Relaxed structures: Pmc21 AlInN2(110) [wurtzite (10-10)] on P42/mnm MgF2(101)

2 cells of AlInN2(110) on 3 of MgF2(101), with [001] along [10-1]; the film is strained by +3.7% and +2.4% in the plane and −2.1% along its normal. The learned potential PET-MAD placed the film on the substrate, for up to three pairs of terminations. DFT then relaxed up to 6 Å on each side of the interface, with the rest of the substrate held and the rest of the film rigid, and the same atoms of each slab alone.

The strained slab of Pmc21 AlInN2(110) [wurtzite (10-10)] alone (28 Al, 28 In and 56 N atoms), relaxed in r2SCAN+rVV10:
112
Lattice="0 5.495 0 -13.759 0 0 0 0 30.72" pbc="T T F"
N -12.82 2.579 6.637
N -5.941 2.579 6.637
In -9.636 0.82 6.703
In -2.757 0.82 6.703
N -9.701 2.872 6.742
N -2.822 2.872 6.742
Al -12.988 0.831 6.896
Al -6.109 0.831 6.896
In -7.745 3.42 7.324
In -0.866 3.42 7.324
N -11.456 5.351 7.294
N -4.576 5.351 7.294
Al -11.355 3.419 7.399
Al -4.475 3.419 7.399
N -7.74 0.132 7.482
N -0.861 0.132 7.482
N -11.43 2.945 9.328
N -4.551 2.944 9.328
In -11.324 0.741 9.365
Al -7.812 0.74 9.361
In -4.444 0.741 9.365
Al -0.932 0.74 9.361
N -7.66 2.634 9.405
N -0.78 2.634 9.405
N -13.162 5.388 10.115
N -6.283 5.388 10.115
Al -13.049 3.463 10.222
In -9.49 3.453 10.188
Al -6.169 3.463 10.222
In -2.61 3.453 10.188
N -9.428 0.188 10.261
N -2.548 0.188 10.261
In -13.034 0.718 12.101
In -6.155 0.718 12.101
Al -9.503 0.753 12.115
Al -2.624 0.753 12.115
N -13.11 2.935 12.071
N -6.231 2.935 12.071
N -9.389 2.668 12.206
N -2.509 2.668 12.206
N -7.991 5.393 12.919
N -1.111 5.393 12.919
In -11.208 3.494 13.027
Al -7.86 3.478 13.013
In -4.329 3.494 13.027
Al -0.981 3.478 13.013
N -11.126 0.217 13.057
N -4.246 0.217 13.057
In -7.845 0.718 14.897
In -0.965 0.718 14.897
Al -11.193 0.753 14.911
Al -4.314 0.753 14.911
N -7.92 2.935 14.867
N -1.041 2.935 14.867
N -11.079 2.668 15.002
N -4.199 2.668 15.002
N -9.68 5.393 15.715
N -2.801 5.393 15.715
In -12.898 3.494 15.823
Al -9.55 3.478 15.809
In -6.019 3.494 15.823
Al -2.671 3.478 15.809
N -12.816 0.217 15.853
N -5.936 0.217 15.853
In -9.535 0.718 17.693
In -2.655 0.718 17.693
Al -12.883 0.753 17.706
Al -6.004 0.753 17.706
N -9.61 2.935 17.663
N -2.731 2.935 17.663
N -12.768 2.668 17.798
N -5.889 2.668 17.798
N -11.37 5.393 18.511
N -4.491 5.393 18.511
N -7.626 0.217 18.648
N -0.746 0.217 18.648
Al -11.24 3.478 18.605
In -7.709 3.494 18.619
Al -4.361 3.478 18.605
In -0.829 3.494 18.619
In -11.248 0.697 20.521
Al -7.69 0.727 20.497
In -4.368 0.697 20.521
Al -0.811 0.727 20.497
N -11.319 2.927 20.462
N -4.44 2.927 20.462
N -7.584 2.651 20.598
N -0.704 2.651 20.598
In -9.422 3.485 21.347
In -2.543 3.485 21.347
N -13.078 5.386 21.318
N -6.198 5.386 21.318
N -9.311 0.197 21.392
N -2.432 0.197 21.392
Al -12.935 3.488 21.355
Al -6.055 3.488 21.355
N -13.003 2.872 23.238
N -6.123 2.872 23.238
Al -9.383 0.669 23.313
Al -2.504 0.669 23.313
In -12.988 0.663 23.39
In -6.108 0.663 23.39
N -9.282 2.599 23.427
N -2.402 2.599 23.427
Al -7.752 3.574 23.819
Al -0.873 3.574 23.819
N -11.033 0.114 23.984
N -4.154 0.114 23.984
In -11.103 3.557 24.014
In -4.224 3.557 24.014
N -7.914 5.323 24.071
N -1.035 5.323 24.071
